Relaxed structures from a DFT study of Pb on Si's site at the 90° Shockley partial in Si (Fd-3m)

They can include metastable forms and reference structures, such as a clean host or a free molecule. Learned potentials proposed many of the starting structures, and made any amorphous part.

The defect in the dipole's cell (PbSi575, charge +2), relaxed in r2SCAN:
576
Lattice="18.8602 -18.9094 0.0129 21.0645 18.9094 -0.0214 0 0 15.3992" pbc="T T T"
Si 19.637 -16.149 0.018
Si 21.83 -15.353 0.019
Si 15.066 -12.994 0.015
Si 21.731 -12.994 0.013
Si 17.289 -12.202 0.016
Si 23.918 -12.171 0.012
Si 10.548 -9.864 0.018
Si 17.257 -9.835 0.012
Si 23.886 -9.83 0.008
Si 19.483 -9.053 0.011
Si 19.515 -6.69 0.011
Si 26.102 -6.726 0
Si 28.309 -5.975 0.02
Si 8.261 -5.884 0.01
Si 15.066 -5.897 0.005
Si 21.743 -5.902 0.007
Si 28.328 -3.644 0.027
Si 15.165 -3.531 0.005
Si 21.851 -3.54 0.009
Si 3.685 -2.758 0.02
Si 17.437 -2.758 0.005
Si 24.086 -2.753 0
Si 17.736 -0.407 0.013
Si 1.09 0.397 0.027
Si 19.973 0.396 -0.004
Si 20.261 2.748 0.007
Si 34.008 2.706 0.017
Si 7.34 2.788 0.002
Si 13.745 2.892 0.016
Si 29.33 3.432 0.035
Si 22.51 3.542 0.007
Si 36.222 3.548 0.003
Si 15.954 3.602 0.006
Si 29.362 5.832 0.02
Si 16.017 5.938 0.009
Si 22.62 5.903 0.005
Si 31.609 6.644 0.001
Si 18.228 6.708 0.003
Si 24.864 6.678 0.008
Si 24.895 9.047 0.004
Si 11.642 9.062 -0.01
Si 18.25 9.057 0.004
Si 13.851 9.825 0.022
Si 20.459 9.848 -0.001
Si 27.129 9.831 0.015
Si 20.424 12.207 -0.004
Si 27.105 12.207 0.002
Si 16.021 12.945 -0.016
Si 22.635 12.994 -0.005
Si 22.537 15.355 -0.008
Si 18.107 16.139 -0.016
Si 30.551 -3.045 0.112
Si 3.352 -0.398 0.08
Si 7.632 0.426 0.072
Si 13.825 12.159 0.052
Si 13.348 0.61 0.263
Pb 31.056 -0.54 0.631
Si 11.134 0.614 1.255
Si 33.492 -0.594 1.745
Si 11.719 -3.426 1.806
Si 10.578 2.864 1.76
Si 16.32 -16.142 1.941
Si 18.525 -15.345 1.943
Si 18.418 -12.985 1.938
Si 25.022 -12.961 1.923
Si 13.893 -12.254 1.939
Si 20.627 -12.199 1.936
Si 13.889 -9.861 1.93
Si 20.592 -9.84 1.933
Si 27.185 -9.822 1.907
Si 16.128 -9.063 1.939
Si 29.406 -9.097 1.927
Si 9.431 -9.04 1.943
Si 22.801 -9.044 1.934
Si 29.4 -6.777 1.933
Si 16.162 -6.685 1.941
Si 22.828 -6.69 1.933
Si 9.435 -6.636 1.931
Si 18.408 -5.909 1.936
Si 25.044 -5.911 1.926
Si 11.686 -5.825 1.869
Si 25.135 -3.554 1.931
Si 4.836 -3.535 1.948
Si 18.514 -3.543 1.94
Si 33.765 -2.899 1.936
Si 20.764 -2.753 1.93
Si 14.054 -2.703 1.908
Si 21.043 -0.399 1.914
Si 27.562 -0.415 1.91
Si 23.314 0.388 1.866
Si 37.715 0.406 1.911
Si 23.622 2.739 1.92
Si 4.076 2.759 1.934
Si 16.967 2.753 1.936
Si 32.73 3.383 1.941
Si 19.192 3.544 1.933
Si 25.915 3.49 1.917
Si 6.23 3.605 1.905
Si 12.713 3.727 1.92
Si 32.717 5.801 1.926
Si 19.299 5.901 1.929
Si 25.99 5.868 1.923
Si 12.735 6.034 1.93
Si 14.951 6.735 1.933
Si 21.523 6.696 1.928
Si 8.343 6.764 1.863
Si 28.267 9.033 1.937
Si 14.954 9.064 1.943
Si 21.558 9.058 1.927
Si 17.155 9.847 1.927
Si 23.783 9.845 1.926
Si 17.117 12.193 1.924
Si 23.758 12.212 1.923
Si 19.312 12.989 1.921
Si 25.982 13.008 1.926
Si 19.209 15.344 1.913
Si 21.401 16.143 1.915
Si 21.085 18.504 1.922
Si 31.602 -6.018 2.026
Si 27.352 -2.784 1.96
Si 7.061 -2.708 1.956
Si 14.527 -0.375 2.009
Si 4.483 0.412 1.999
Si 16.743 0.398 1.961
Si 28.25 6.634 1.96
Si 31.58 -3.692 2.083
Si 6.794 -0.343 2.107
Si 30.358 2.709 2.061
Si 29.655 0.48 2.512
Si 11.234 -0.344 3.461
Si 34.328 0.362 3.732
Si 9.471 3.679 3.696
Si 26.089 -9.07 3.838
Si 12.774 -9.03 3.847
Si 26.09 -6.74 3.85
Si 12.79 -6.631 3.825
Si 10.659 -2.65 3.754
Si 24.262 -0.405 3.841
Si 36.611 -0.41 3.808
Si 1.107 0.405 3.846
Si 26.471 0.37 3.804
Si 33.994 2.718 3.84
Si 13.685 2.78 3.827
Si 22.521 3.539 3.844
Si 36.217 3.542 3.839
Si 22.63 5.905 3.848
Si 9.449 6.004 3.765
Si 24.876 6.685 3.843
Si 18.239 9.039 3.849
Si 24.912 9.062 3.845
Si 20.416 12.196 3.846
Si 27.148 12.254 3.846
Si 22.625 12.984 3.845
Si 22.52 15.344 3.84
Si 18.113 16.144 3.84
Si 19.645 -16.144 3.868
Si 21.836 -15.344 3.869
Si 15.064 -13.003 3.859
Si 21.73 -12.991 3.862
Si 17.287 -12.21 3.861
Si 23.926 -12.196 3.857
Si 10.546 -9.866 3.864
Si 23.887 -9.85 3.855
Si 17.258 -9.845 3.859
Si 19.482 -9.061 3.858
Si 19.514 -6.699 3.857
Si 28.307 -6.037 3.852
Si 15.05 -5.871 3.863
Si 21.737 -5.907 3.856
Si 8.324 -5.804 3.864
Si 28.324 -3.728 3.866
Si 21.84 -3.55 3.853
Si 34.821 -3.624 3.885
Si 15.124 -3.494 3.869
Si 8.312 -3.39 3.854
Si 3.66 -2.766 3.863
Si 24.063 -2.762 3.851
Si 17.416 -2.745 3.866
Si 3.338 -0.406 3.869
Si 17.719 -0.395 3.921
Si 13.429 0.423 3.901
Si 19.987 0.395 3.871
Si 20.272 2.748 3.854
Si 26.978 2.702 3.884
Si 7.296 2.89 3.856
Si 15.902 3.55 3.856
Si 15.994 5.903 3.858
Si 29.346 5.858 3.932
Si 31.606 6.641 3.858
Si 18.209 6.686 3.851
Si 11.644 6.768 3.852
Si 11.638 9.087 3.858
Si 13.86 9.804 3.879
Si 20.448 9.837 3.851
Si 27.15 9.863 3.854
Si 13.845 12.126 3.911
Si 16.026 12.945 3.866
Si 30.454 -2.849 4.011
Si 29.306 3.471 4.003
Si 7.705 0.601 4.121
Si 29.87 -0.613 4.602
Si 9.908 0.603 5.122
Si 27.652 -0.619 5.552
Si 10.447 2.847 5.628
Si 11.709 -3.436 5.738
Si 33.42 -0.43 5.72
Si 37.728 0.402 5.721
Si 8.357 6.747 5.714
Si 16.302 -16.151 5.789
Si 18.512 -15.355 5.793
Si 18.409 -12.994 5.79
Si 25.022 -12.945 5.795
Si 13.938 -12.203 5.784
Si 20.62 -12.209 5.788
Si 20.582 -9.851 5.786
Si 13.911 -9.827 5.771
Si 27.193 -9.829 5.759
Si 22.791 -9.063 5.779
Si 29.4 -9.066 5.792
Si 9.428 -9.044 5.791
Si 16.145 -9.048 5.782
Si 16.175 -6.68 5.779
Si 22.809 -6.715 5.782
Si 29.396 -6.743 5.799
Si 9.434 -6.644 5.786
Si 31.601 -5.997 5.833
Si 18.418 -5.907 5.781
Si 25.02 -5.949 5.775
Si 11.68 -5.832 5.763
Si 25.075 -3.614 5.781
Si 4.82 -3.55 5.779
Si 18.525 -3.547 5.78
Si 27.282 -2.905 5.772
Si 20.772 -2.753 5.78
Si 33.706 -2.794 5.78
Si 7.032 -2.709 5.77
Si 14.015 -2.697 5.817
Si 21.044 -0.4 5.795
Si 4.324 0.407 5.82
Si 16.585 0.403 5.845
Si 23.272 0.407 5.782
Si 16.954 2.746 5.783
Si 4.08 2.772 5.782
Si 23.592 2.757 5.783
Si 19.188 3.536 5.775
Si 25.864 3.533 5.783
Si 32.861 3.518 5.793
Si 6.24 3.628 5.8
Si 12.66 3.579 5.754
Si 12.704 5.924 5.763
Si 19.297 5.898 5.776
Si 25.969 5.901 5.782
Si 32.781 5.89 5.779
Si 14.918 6.687 5.784
Si 21.524 6.687 5.773
Si 28.218 6.688 5.821
Si 14.94 9.026 5.799
Si 21.558 9.05 5.773
Si 28.253 9.067 5.793
Si 17.149 9.81 5.778
Si 23.783 9.834 5.772
Si 17.126 12.152 5.776
Si 23.754 12.201 5.767
Si 19.312 12.984 5.772
Si 25.975 12.995 5.769
Si 19.218 15.344 5.766
Si 21.411 16.145 5.768
Si 21.122 18.511 5.751
Si 31.574 -3.671 5.879
Si 6.531 -0.375 5.882
Si 14.263 -0.337 5.947
Si 30.634 2.695 5.891
Si 31.239 0.387 6.189
Si 9.815 -0.376 7.308
Si 26.733 0.338 7.544
Si 10.411 -2.682 7.596
Si 24.424 -0.407 7.644
Si 34.519 0.37 7.609
Si 9.467 3.672 7.586
Si 9.441 5.995 7.641
Si 19.644 -16.147 7.718
Si 21.835 -15.348 7.719
Si 15.067 -12.993 7.715
Si 21.736 -12.989 7.713
Si 17.289 -12.202 7.716
Si 23.924 -12.162 7.711
Si 10.546 -9.861 7.717
Si 17.257 -9.835 7.712
Si 23.896 -9.819 7.707
Si 12.781 -9.051 7.698
Si 19.482 -9.053 7.71
Si 26.105 -9.039 7.684
Si 12.811 -6.666 7.675
Si 19.513 -6.69 7.711
Si 26.125 -6.698 7.699
Si 8.261 -5.882 7.71
Si 15.065 -5.897 7.705
Si 21.74 -5.903 7.707
Si 28.339 -5.932 7.719
Si 28.382 -3.586 7.728
Si 34.807 -3.632 7.682
Si 8.187 -3.51 7.698
Si 15.163 -3.531 7.705
Si 21.843 -3.542 7.71
Si 3.687 -2.758 7.72
Si 17.435 -2.758 7.705
Si 24.075 -2.753 7.701
Si 17.73 -0.407 7.716
Si 36.731 -0.409 7.662
Si 1.104 0.4 7.73
Si 19.965 0.397 7.701
Si 20.256 2.749 7.707
Si 27.015 2.698 7.667
Si 34.014 2.706 7.717
Si 7.341 2.788 7.701
Si 13.745 2.89 7.716
Si 29.325 3.442 7.743
Si 22.504 3.545 7.708
Si 15.955 3.598 7.706
Si 36.226 3.55 7.705
Si 29.356 5.84 7.721
Si 16.02 5.933 7.707
Si 22.617 5.905 7.706
Si 31.605 6.649 7.701
Si 11.647 6.737 7.681
Si 18.229 6.705 7.703
Si 24.859 6.681 7.708
Si 24.893 9.05 7.704
Si 11.643 9.06 7.688
Si 18.253 9.054 7.706
Si 13.851 9.822 7.718
Si 20.46 9.846 7.699
Si 27.124 9.842 7.716
Si 13.826 12.157 7.746
Si 20.427 12.204 7.696
Si 27.103 12.214 7.702
Si 16.023 12.94 7.686
Si 22.638 12.992 7.695
Si 22.54 15.353 7.693
Si 18.108 16.133 7.686
Si 30.597 -2.849 7.842
Si 3.361 -0.398 7.781
Si 7.632 0.426 7.771
Si 13.349 0.609 7.963
Si 31.144 -0.605 8.36
Si 11.135 0.613 8.954
Si 33.347 -0.604 9.371
Si 11.719 -3.425 9.506
Si 10.578 2.863 9.459
Si 16.326 -16.143 9.64
Si 18.529 -15.344 9.642
Si 18.42 -12.985 9.637
Si 25.023 -12.96 9.622
Si 13.893 -12.253 9.637
Si 20.629 -12.198 9.635
Si 13.889 -9.86 9.629
Si 20.593 -9.839 9.632
Si 27.185 -9.821 9.605
Si 16.128 -9.062 9.638
Si 29.405 -9.099 9.623
Si 9.43 -9.037 9.643
Si 22.802 -9.043 9.633
Si 29.399 -6.779 9.628
Si 16.162 -6.685 9.641
Si 22.829 -6.691 9.631
Si 9.435 -6.634 9.63
Si 18.407 -5.909 9.636
Si 25.045 -5.91 9.623
Si 11.686 -5.823 9.569
Si 25.132 -3.557 9.626
Si 4.837 -3.534 9.649
Si 18.512 -3.543 9.641
Si 33.751 -2.896 9.626
Si 20.76 -2.753 9.631
Si 14.054 -2.703 9.609
Si 21.038 -0.398 9.618
Si 27.583 -0.427 9.571
Si 23.306 0.391 9.571
Si 37.73 0.407 9.604
Si 23.617 2.742 9.62
Si 4.078 2.76 9.634
Si 16.966 2.753 9.638
Si 32.729 3.387 9.63
Si 19.191 3.543 9.635
Si 25.909 3.494 9.615
Si 6.232 3.606 9.604
Si 12.713 3.725 9.62
Si 32.717 5.804 9.621
Si 19.299 5.9 9.631
Si 25.987 5.873 9.622
Si 12.735 6.033 9.629
Si 14.953 6.73 9.629
Si 21.522 6.696 9.63
Si 8.343 6.765 9.562
Si 28.264 9.042 9.635
Si 14.957 9.057 9.636
Si 21.558 9.058 9.628
Si 17.156 9.845 9.627
Si 23.782 9.845 9.627
Si 17.119 12.191 9.625
Si 23.759 12.212 9.624
Si 19.315 12.986 9.62
Si 25.982 13.01 9.628
Si 19.211 15.339 9.613
Si 21.402 16.142 9.614
Si 21.096 18.503 9.619
Si 31.595 -6.018 9.708
Si 27.348 -2.786 9.651
Si 7.062 -2.708 9.656
Si 14.526 -0.375 9.712
Si 4.489 0.413 9.7
Si 16.742 0.398 9.665
Si 30.375 2.652 9.722
Si 28.244 6.647 9.653
Si 31.576 -3.693 9.768
Si 6.797 -0.342 9.807
Si 29.776 0.344 9.974
Si 11.232 -0.344 11.161
Si 34.301 0.346 11.363
Si 9.471 3.679 11.395
Si 26.087 -9.072 11.537
Si 12.774 -9.029 11.546
Si 26.088 -6.744 11.547
Si 12.79 -6.631 11.524
Si 28.305 -6.044 11.547
Si 24.068 -2.759 11.546
Si 10.659 -2.65 11.454
Si 24.293 -0.402 11.527
Si 36.597 -0.413 11.473
Si 1.113 0.406 11.543
Si 26.513 0.369 11.482
Si 33.992 2.709 11.524
Si 13.685 2.78 11.527
Si 22.522 3.54 11.546
Si 36.215 3.538 11.533
Si 22.631 5.905 11.549
Si 9.449 6.003 11.464
Si 24.876 6.685 11.545
Si 11.643 6.767 11.55
Si 24.912 9.062 11.546
Si 20.416 12.196 11.547
Si 27.149 12.254 11.548
Si 22.625 12.984 11.546
Si 22.521 15.343 11.539
Si 18.11 16.144 11.535
Si 19.647 -16.145 11.568
Si 21.837 -15.344 11.569
Si 15.063 -13.005 11.556
Si 21.73 -12.991 11.561
Si 17.286 -12.211 11.559
Si 23.926 -12.197 11.556
Si 10.547 -9.866 11.562
Si 23.886 -9.851 11.554
Si 17.258 -9.845 11.558
Si 19.483 -9.06 11.556
Si 19.516 -6.698 11.556
Si 15.051 -5.871 11.563
Si 21.739 -5.905 11.554
Si 8.324 -5.804 11.565
Si 28.323 -3.736 11.554
Si 34.812 -3.609 11.581
Si 15.124 -3.494 11.57
Si 21.843 -3.548 11.551
Si 8.312 -3.39 11.555
Si 3.661 -2.766 11.564
Si 17.416 -2.745 11.567
Si 3.342 -0.406 11.568
Si 17.72 -0.394 11.625
Si 13.427 0.423 11.603
Si 19.989 0.395 11.576
Si 20.272 2.748 11.556
Si 26.981 2.703 11.575
Si 7.296 2.89 11.556
Si 15.901 3.551 11.557
Si 29.348 5.848 11.603
Si 15.994 5.904 11.558
Si 31.607 6.641 11.553
Si 18.209 6.686 11.553
Si 18.239 9.039 11.55
Si 11.637 9.087 11.555
Si 13.862 9.798 11.567
Si 20.448 9.837 11.552
Si 27.15 9.863 11.556
Si 13.847 12.117 11.589
Si 16.022 12.954 11.559
Si 30.463 -2.881 11.696
Si 29.308 3.46 11.652
Si 7.705 0.601 11.822
Si 29.892 -0.628 12.15
Si 9.907 0.604 12.823
Si 27.705 -0.619 13.224
Si 10.447 2.848 13.328
Si 11.709 -3.436 13.439
Si 33.447 -0.414 13.382
Si 37.718 0.401 13.395
Si 8.356 6.743 13.413
Si 21.115 18.512 13.439
Si 16.298 -16.152 13.484
Si 18.51 -15.356 13.49
Si 18.408 -12.995 13.489
Si 25.02 -12.947 13.495
Si 13.943 -12.198 13.482
Si 20.619 -12.21 13.487
Si 20.581 -9.851 13.484
Si 13.914 -9.824 13.47
Si 27.189 -9.833 13.458
Si 22.79 -9.063 13.478
Si 29.398 -9.071 13.49
Si 9.429 -9.047 13.49
Si 16.148 -9.046 13.481
Si 16.178 -6.678 13.478
Si 22.81 -6.714 13.48
Si 29.391 -6.749 13.496
Si 9.434 -6.647 13.486
Si 31.609 -6.034 13.517
Si 18.421 -5.906 13.48
Si 25.021 -5.947 13.472
Si 11.68 -5.833 13.463
Si 31.581 -3.719 13.55
Si 4.82 -3.551 13.48
Si 25.082 -3.609 13.473
Si 18.529 -3.546 13.48
Si 27.292 -2.903 13.46
Si 20.778 -2.752 13.479
Si 33.692 -2.788 13.48
Si 7.032 -2.71 13.47
Si 14.015 -2.697 13.518
Si 21.063 -0.4 13.493
Si 4.322 0.406 13.521
Si 16.584 0.404 13.546
Si 23.301 0.403 13.476
Si 16.954 2.748 13.484
Si 30.628 2.745 13.539
Si 4.078 2.771 13.482
Si 23.6 2.754 13.481
Si 19.188 3.536 13.477
Si 25.872 3.53 13.48
Si 32.869 3.526 13.481
Si 6.239 3.626 13.5
Si 12.659 3.581 13.454
Si 12.703 5.927 13.462
Si 19.297 5.898 13.477
Si 25.973 5.897 13.48
Si 32.788 5.896 13.475
Si 14.917 6.692 13.484
Si 21.524 6.687 13.474
Si 28.227 6.67 13.509
Si 14.938 9.032 13.497
Si 21.558 9.05 13.474
Si 28.258 9.054 13.488
Si 17.146 9.815 13.475
Si 23.783 9.833 13.473
Si 17.121 12.158 13.471
Si 23.754 12.2 13.468
Si 19.309 12.987 13.47
Si 25.975 12.994 13.47
Si 19.216 15.347 13.463
Si 21.409 16.146 13.464
Si 6.529 -0.376 13.583
Si 14.263 -0.336 13.647
Si 31.272 0.469 13.622
Si 9.814 -0.376 15.009
Si 26.779 0.335 15.24
Si 10.41 -2.683 15.296
Si 24.454 -0.41 15.342
Si 36.74 -0.403 15.347
Si 34.533 0.375 15.301
Si 9.466 3.673 15.287
Si 9.44 5.996 15.341
Si 12.783 -9.052 15.397
Si 26.093 -9.059 15.384
Si 12.812 -6.667 15.374
Si 34.804 -3.627 15.38
Si 8.186 -3.511 15.398
Si 27.023 2.696 15.365
Si 11.646 6.739 15.382
